Relaxed crystal structures

Zn3Sb2As4 (Fd-3m), relaxed in r2SCAN+rVV10:
{"group": "Fd-3m", "origin": 2, "cell": {"a": 11.488}, "sites": [["Zn", "8a", 0.125, 0.125, 0.125], ["Zn", "16c", 0, 0, 0], ["Sb", "16d", 0.5, 0.5, 0.5], ["As", "32e", 0.251, 0.251, 0.251]]}

ZnAs2 (P21/c), no spin, relaxed in r2SCAN+rVV10:
{"group": "P2_1/c", "cell": {"a": 9.236, "b": 7.652, "c": 7.975, "beta": 102.46}, "sites": [["Zn", "4e", 0.0818, 0.7495, 0.3944], ["Zn", "4e", 0.3892, 0.1008, 0.2234], ["As", "4e", 0.3856, 0.4246, 0.2194], ["As", "4e", 0.2438, 0.4927, 0.4372], ["As", "4e", 0.2378, 0.0122, 0.4323], ["As", "4e", 0.0669, 0.2561, 0.3925]]}

Zn3Sb2As4 (P21/c), relaxed in r2SCAN+rVV10:
{"group": "P2_1/c", "cell": {"a": 28.863, "b": 7.853, "c": 8.251, "beta": 102.3}, "sites": [["Zn", "4e", 0.0245, 0.7504, 0.3923], ["Zn", "4e", 0.1214, 0.0882, 0.2188], ["Sb", "4e", 0.127, 0.4222, 0.2153], ["As", "4e", 0.0765, 0.4958, 0.4386], ["As", "4e", 0.0734, 0.0118, 0.4221], ["As", "4e", 0.0209, 0.2576, 0.3914], ["Zn", "4e", 0.3591, 0.7514, 0.3941], ["Zn", "4e", 0.458, 0.0905, 0.2186], ["Sb", "4e", 0.4616, 0.4247, 0.2209], ["As", "4e", 0.4108, 0.4945, 0.4439], ["As", "4e", 0.4103, 0.0084, 0.4221], ["As", "4e", 0.3568, 0.2523, 0.3938], ["Zn", "4e", 0.6878, 0.7698, 0.3892], ["Zn", "4e", 0.7936, 0.093, 0.2302], ["Sb", "4e", 0.7978, 0.4244, 0.2099], ["Sb", "4e", 0.7449, 0.5092, 0.4435], ["As", "4e", 0.7418, 0.0152, 0.4192], ["As", "4e", 0.6866, 0.2517, 0.3902]]}

Zn3Sb2As4 (C2/c), relaxed in r2SCAN+rVV10:
{"group": "C2/c", "cell": {"a": 11.312, "b": 11.304, "c": 30.145, "beta": 106.45}, "sites": [["Zn", "8f", 0.2071, 0.5633, 0.0267], ["Zn", "8f", 0.9564, 0.8115, 0.0248], ["As", "8f", 0.9527, 0.315, 0.0208], ["As", "8f", 0.7032, 0.5598, 0.0202], ["As", "8f", 0.107, 0.4383, 0.0736], ["As", "8f", 0.8768, 0.1904, 0.073], ["As", "8f", 0.6195, 0.4447, 0.0729], ["As", "8f", 0.8677, 0.6755, 0.0724], ["Zn", "8f", 0.0738, 0.1089, 0.118], ["Zn", "8f", 0.9841, 0.5168, 0.1226], ["Sb", "8f", 0.2407, 0.2714, 0.1232], ["Sb", "8f", 0.8225, 0.3514, 0.1271], ["Sb", "8f", 0.5447, 0.5238, 0.1938], ["Sb", "8f", 0.1274, 0.6001, 0.2021], ["Zn", "8f", 0.3814, 0.3598, 0.1982], ["Zn", "8f", 0.2988, 0.7656, 0.2063], ["As", "4e", 0, 0.1834, 0.25], ["As", "4e", 0, 0.7079, 0.25], ["As", "8f", 0.7401, 0.4281, 0.2511]]}

Zn3Sb2As4 (I4122), relaxed in r2SCAN+rVV10:
{"group": "I4_122", "cell": {"a": 7.857, "c": 13.522}, "sites": [["Zn", "4a", 0, 0, 0], ["Zn", "8c", 0, 0, 0.3349], ["Sb", "8f", 0.0415, 0.25, 0.125], ["As", "16g", 0.0434, 0.2433, 0.462]]}

Zn3Sb2As4 (P43212), relaxed in r2SCAN+rVV10:
{"group": "P4_32_12", "cell": {"a": 5.527, "c": 60.092}, "sites": [["Zn", "8b", 0.1432, 0.6391, 0.0165], ["As", "8b", 0.0049, 0.9861, 0.0394], ["As", "8b", 0.8248, 0.3149, 0.017], ["Zn", "8b", 0.16, 0.6548, 0.3518], ["As", "8b", 0.0162, 0.9837, 0.3753], ["Sb", "8b", 0.8294, 0.3205, 0.3498], ["Zn", "8b", 0.1658, 0.6496, 0.6878], ["As", "8b", 0.0108, 0.9722, 0.7115], ["Sb", "8b", 0.8364, 0.3147, 0.6856]]}

Zn3Sb2As4 (P21/c), relaxed in r2SCAN+rVV10:
{"group": "P2_1/c", "cell": {"a": 9.621, "b": 7.853, "c": 24.742, "beta": 102.29}, "sites": [["Zn", "4e", 0.0625, 0.7686, 0.1297], ["Zn", "4e", 0.3718, 0.0868, 0.0729], ["Sb", "4e", 0.3936, 0.42, 0.0696], ["Sb", "4e", 0.2354, 0.5081, 0.148], ["As", "4e", 0.2215, 0.0147, 0.1396], ["As", "4e", 0.0582, 0.2526, 0.1299], ["Zn", "4e", 0.0762, 0.7506, 0.4649], ["Zn", "4e", 0.3659, 0.088, 0.4056], ["Sb", "4e", 0.3854, 0.422, 0.407], ["As", "4e", 0.2334, 0.4971, 0.4811], ["As", "4e", 0.2239, 0.0118, 0.4735], ["As", "4e", 0.0673, 0.259, 0.4651], ["Zn", "4e", 0.0758, 0.752, 0.7973], ["Zn", "4e", 0.3814, 0.097, 0.7441], ["Sb", "4e", 0.3804, 0.4291, 0.7387], ["As", "4e", 0.2278, 0.494, 0.813], ["As", "4e", 0.2312, 0.0086, 0.808], ["As", "4e", 0.0674, 0.2498, 0.7968]]}

Zn3Sb2As4 (P21/c), relaxed in r2SCAN+rVV10:
{"group": "P2_1/c", "cell": {"a": 9.616, "b": 23.552, "c": 8.256, "beta": 102.29}, "sites": [["Zn", "4e", 0.0742, 0.2505, 0.3932], ["Zn", "4e", 0.3762, 0.0317, 0.2337], ["Sb", "4e", 0.3867, 0.1425, 0.2227], ["As", "4e", 0.2314, 0.1661, 0.4424], ["As", "4e", 0.2197, 0.0043, 0.4181], ["As", "4e", 0.0647, 0.087, 0.3934], ["Zn", "4e", 0.0661, 0.5902, 0.3903], ["Zn", "4e", 0.373, 0.3621, 0.2175], ["Sb", "4e", 0.389, 0.4735, 0.2041], ["Sb", "4e", 0.2346, 0.5015, 0.4434], ["As", "4e", 0.2314, 0.3351, 0.4239], ["As", "4e", 0.0642, 0.4138, 0.3909], ["Zn", "4e", 0.0739, 0.9163, 0.392], ["Zn", "4e", 0.3697, 0.6969, 0.216], ["Sb", "4e", 0.3831, 0.8079, 0.2188], ["As", "4e", 0.2306, 0.8321, 0.4404], ["As", "4e", 0.2256, 0.6722, 0.4209], ["As", "4e", 0.0641, 0.7528, 0.3911]]}

Zn3Sb2As4 (P21/c), relaxed in r2SCAN:
{"group": "P2_1/c", "cell": {"a": 9.655, "b": 23.704, "c": 8.295, "beta": 102.32}, "sites": [["Zn", "4e", 0.0744, 0.2505, 0.3935], ["Zn", "4e", 0.3759, 0.0316, 0.2336], ["Sb", "4e", 0.3862, 0.1423, 0.2228], ["As", "4e", 0.2309, 0.1657, 0.442], ["As", "4e", 0.22, 0.0045, 0.419], ["As", "4e", 0.0649, 0.0868, 0.3934], ["Zn", "4e", 0.0667, 0.5902, 0.3901], ["Zn", "4e", 0.3728, 0.3622, 0.2176], ["Sb", "4e", 0.3887, 0.4735, 0.2049], ["Sb", "4e", 0.2336, 0.5009, 0.443], ["As", "4e", 0.2311, 0.3353, 0.4244], ["As", "4e", 0.0638, 0.4135, 0.3909], ["Zn", "4e", 0.0742, 0.9162, 0.3922], ["Zn", "4e", 0.3699, 0.697, 0.2159], ["Sb", "4e", 0.3828, 0.8078, 0.2189], ["As", "4e", 0.2301, 0.8317, 0.4398], ["As", "4e", 0.2256, 0.6724, 0.4212], ["As", "4e", 0.0643, 0.7526, 0.3909]]}

Zn2SbAs3 (P21/c), no spin, relaxed in r2SCAN+rVV10:
{"group": "P2_1/c", "cell": {"a": 9.572, "b": 7.767, "c": 8.191, "beta": 102.35}, "sites": [["Zn", "4e", 0.0726, 0.7506, 0.3931], ["Zn", "4e", 0.3701, 0.0879, 0.2178], ["Sb", "4e", 0.3857, 0.4244, 0.2207], ["As", "4e", 0.2295, 0.4953, 0.4404], ["As", "4e", 0.2273, 0.0074, 0.4233], ["As", "4e", 0.0656, 0.2527, 0.3914]]}

Zn3Sb2As4 (P21), relaxed in r2SCAN+rVV10:
{"group": "P2_1", "cell": {"a": 7.157, "b": 12.311, "c": 10.116, "beta": 89.61}, "sites": [["Zn", "2a", 0.0417, 0, 0.2699], ["Zn", "2a", 0.1094, 0.6804, 0.052], ["Zn", "2a", 0.2197, 0.8782, 0.6088], ["Zn", "2a", 0.2851, 0.5353, 0.3938], ["Zn", "2a", 0.3815, 0.0241, 0.9413], ["Zn", "2a", 0.4564, 0.3747, 0.7259], ["Sb", "2a", 0.0875, 0.3498, 0.0459], ["Sb", "2a", 0.2237, 0.1814, 0.3607], ["Sb", "2a", 0.2476, 0.2066, 0.6391], ["Sb", "2a", 0.3948, 0.7048, 0.7127], ["As", "2a", 0.0659, 0.0283, 0.0335], ["As", "2a", 0.1015, 0.3773, 0.3046], ["As", "2a", 0.1082, 0.6877, 0.2935], ["As", "2a", 0.2343, 0.8596, 0.3704], ["As", "2a", 0.2674, 0.5188, 0.6338], ["As", "2a", 0.4033, 0.0246, 0.702], ["As", "2a", 0.4344, 0.6856, 0.972], ["As", "2a", 0.4417, 0.3644, 0.9683]]}

Zn3Sb2As4 (P21), relaxed in r2SCAN:
{"group": "P2_1", "cell": {"a": 7.191, "b": 12.376, "c": 10.162, "beta": 89.6}, "sites": [["Zn", "2a", 0.0409, 0, 0.2696], ["Zn", "2a", 0.1094, 0.6803, 0.0521], ["Zn", "2a", 0.2199, 0.8779, 0.6085], ["Zn", "2a", 0.2853, 0.5353, 0.3938], ["Zn", "2a", 0.3809, 0.0241, 0.941], ["Zn", "2a", 0.4567, 0.3745, 0.7257], ["Sb", "2a", 0.0881, 0.3501, 0.0461], ["Sb", "2a", 0.2237, 0.1819, 0.3606], ["Sb", "2a", 0.2474, 0.2058, 0.6389], ["Sb", "2a", 0.3954, 0.7041, 0.7128], ["As", "2a", 0.0652, 0.028, 0.0332], ["As", "2a", 0.1013, 0.377, 0.3046], ["As", "2a", 0.1081, 0.688, 0.2937], ["As", "2a", 0.2335, 0.8597, 0.3699], ["As", "2a", 0.268, 0.5187, 0.6341], ["As", "2a", 0.4029, 0.0244, 0.7017], ["As", "2a", 0.4344, 0.6859, 0.972], ["As", "2a", 0.442, 0.3642, 0.9684]]}
